Relaxed structures from a DFT study of CH3C(O)O adsorbed on Ir(111)

They can include metastable forms and reference structures, such as a clean host or a free molecule. Learned potentials proposed many of the starting structures, and made any amorphous part.

A slab (C2H3Ir96O2), relaxed in rev-vdW-DF2 with the first 64 atoms held:
103
Lattice="10.9144 0 0 -5.4572 9.4522 0 0 0 30" pbc="T T F"
Ir 1.364 0.788 6
Ir 4.093 0.788 6
Ir 6.822 0.788 6
Ir 9.55 0.788 6
Ir 0 3.151 6
Ir 2.729 3.151 6
Ir 5.457 3.151 6
Ir 8.186 3.151 6
Ir -1.364 5.514 6
Ir 1.364 5.514 6
Ir 4.093 5.514 6
Ir 6.822 5.514 6
Ir -2.729 7.877 6
Ir 0 7.877 6
Ir 2.729 7.877 6
Ir 5.457 7.877 6
Ir 0 0 8.228
Ir 2.729 0 8.228
Ir 5.457 0 8.228
Ir 8.186 0 8.228
Ir -1.364 2.363 8.228
Ir 1.364 2.363 8.228
Ir 4.093 2.363 8.228
Ir 6.822 2.363 8.228
Ir -2.729 4.726 8.228
Ir 0 4.726 8.228
Ir 2.729 4.726 8.228
Ir 5.457 4.726 8.228
Ir -4.093 7.089 8.228
Ir -1.364 7.089 8.228
Ir 1.364 7.089 8.228
Ir 4.093 7.089 8.228
Ir 0 1.575 10.456
Ir 2.729 1.575 10.456
Ir 5.457 1.575 10.456
Ir 8.186 1.575 10.456
Ir -1.364 3.938 10.456
Ir 1.364 3.938 10.456
Ir 4.093 3.938 10.456
Ir 6.822 3.938 10.456
Ir -2.729 6.301 10.456
Ir 0 6.301 10.456
Ir 2.729 6.301 10.456
Ir 5.457 6.301 10.456
Ir -4.093 8.665 10.456
Ir -1.364 8.665 10.456
Ir 1.364 8.665 10.456
Ir 4.093 8.665 10.456
Ir 1.364 0.788 12.684
Ir 4.093 0.788 12.684
Ir 6.822 0.788 12.684
Ir 9.55 0.788 12.684
Ir 0 3.151 12.684
Ir 2.729 3.151 12.684
Ir 5.457 3.151 12.684
Ir 8.186 3.151 12.684
Ir -1.364 5.514 12.684
Ir 1.364 5.514 12.684
Ir 4.093 5.514 12.684
Ir 6.822 5.514 12.684
Ir -2.729 7.877 12.684
Ir 0 7.877 12.684
Ir 2.729 7.877 12.684
Ir 5.457 7.877 12.684
Ir 2.728 0.002 14.894
Ir -1.358 2.363 14.9
Ir 1.371 2.38 14.932
Ir 4.095 2.361 14.894
Ir 6.828 2.36 14.897
Ir -2.724 4.725 14.897
Ir 0.018 4.718 14.919
Ir 2.734 4.723 14.927
Ir 5.46 4.726 14.894
Ir -1.357 7.085 14.895
Ir 1.38 7.078 14.919
Ir 4.081 7.075 14.932
Ir 6.82 7.089 14.894
Ir 0.004 9.449 14.897
Ir 2.732 9.447 14.9
Ir -5.454 9.45 14.894
Ir 0.001 1.559 17.081
Ir 2.751 1.552 17.078
Ir 5.471 1.564 17.081
Ir 8.201 1.567 17.082
Ir -1.373 3.929 17.08
Ir 1.373 3.93 17.143
Ir 4.152 3.904 17.066
Ir 6.838 3.932 17.081
Ir -2.723 6.298 17.079
Ir -0.032 6.32 17.064
Ir 2.741 6.298 17.143
Ir 5.489 6.293 17.078
Ir -4.085 8.66 17.078
Ir -1.359 8.661 17.079
Ir 1.368 8.677 17.08
Ir 4.108 8.672 17.081
O 1.485 4.13 19.223
O 2.623 6.102 19.223
C 2.043 5.122 19.798
C 1.981 5.158 21.299
H 1.055 5.676 21.592
H 1.951 4.14 21.702
H 2.833 5.717 21.701

A slab (C2H3Ir96O2), relaxed in rev-vdW-DF2 with the first 64 atoms held:
103
Lattice="10.9144 0 0 -5.4572 9.4522 0 0 0 30" pbc="T T F"
Ir 1.364 0.788 6
Ir 4.093 0.788 6
Ir 6.822 0.788 6
Ir 9.55 0.788 6
Ir 0 3.151 6
Ir 2.729 3.151 6
Ir 5.457 3.151 6
Ir 8.186 3.151 6
Ir -1.364 5.514 6
Ir 1.364 5.514 6
Ir 4.093 5.514 6
Ir 6.822 5.514 6
Ir -2.729 7.877 6
Ir 0 7.877 6
Ir 2.729 7.877 6
Ir 5.457 7.877 6
Ir 0 0 8.228
Ir 2.729 0 8.228
Ir 5.457 0 8.228
Ir 8.186 0 8.228
Ir -1.364 2.363 8.228
Ir 1.364 2.363 8.228
Ir 4.093 2.363 8.228
Ir 6.822 2.363 8.228
Ir -2.729 4.726 8.228
Ir 0 4.726 8.228
Ir 2.729 4.726 8.228
Ir 5.457 4.726 8.228
Ir -4.093 7.089 8.228
Ir -1.364 7.089 8.228
Ir 1.364 7.089 8.228
Ir 4.093 7.089 8.228
Ir 0 1.575 10.456
Ir 2.729 1.575 10.456
Ir 5.457 1.575 10.456
Ir 8.186 1.575 10.456
Ir -1.364 3.938 10.456
Ir 1.364 3.938 10.456
Ir 4.093 3.938 10.456
Ir 6.822 3.938 10.456
Ir -2.729 6.301 10.456
Ir 0 6.301 10.456
Ir 2.729 6.301 10.456
Ir 5.457 6.301 10.456
Ir -4.093 8.665 10.456
Ir -1.364 8.665 10.456
Ir 1.364 8.665 10.456
Ir 4.093 8.665 10.456
Ir 1.364 0.788 12.684
Ir 4.093 0.788 12.684
Ir 6.822 0.788 12.684
Ir 9.55 0.788 12.684
Ir 0 3.151 12.684
Ir 2.729 3.151 12.684
Ir 5.457 3.151 12.684
Ir 8.186 3.151 12.684
Ir -1.364 5.514 12.684
Ir 1.364 5.514 12.684
Ir 4.093 5.514 12.684
Ir 6.822 5.514 12.684
Ir -2.729 7.877 12.684
Ir 0 7.877 12.684
Ir 2.729 7.877 12.684
Ir 5.457 7.877 12.684
Ir 0.007 0.011 14.921
Ir 2.732 0.013 14.919
Ir 4.08 2.349 14.93
Ir -1.343 2.351 14.933
Ir 1.368 2.361 14.926
Ir 6.826 2.359 14.899
Ir -2.724 4.718 14.895
Ir 0.003 4.723 14.893
Ir 2.733 4.72 14.893
Ir 5.46 4.716 14.892
Ir -4.087 7.091 14.891
Ir -1.362 7.088 14.896
Ir 1.369 7.089 14.897
Ir 4.099 7.088 14.896
Ir 0.001 9.449 14.901
Ir 2.736 9.449 14.899
Ir 0.005 1.567 17.149
Ir 2.746 1.57 17.147
Ir 5.484 1.566 17.081
Ir 8.182 1.564 17.081
Ir 4.11 3.947 17.075
Ir 6.831 3.93 17.079
Ir -1.361 3.951 17.078
Ir 1.373 3.984 17.066
Ir -2.717 6.288 17.078
Ir 0.01 6.299 17.08
Ir 2.744 6.299 17.082
Ir 5.469 6.288 17.079
Ir -4.08 8.608 17.062
Ir -1.341 8.639 17.079
Ir 4.094 8.641 17.077
Ir 1.376 8.658 17.085
O 0.241 1.554 19.225
O 2.517 1.552 19.224
C 1.379 1.562 19.8
C 1.382 1.61 21.302
H 1.457 2.664 21.613
H 2.253 1.074 21.695
H 0.45 1.194 21.698
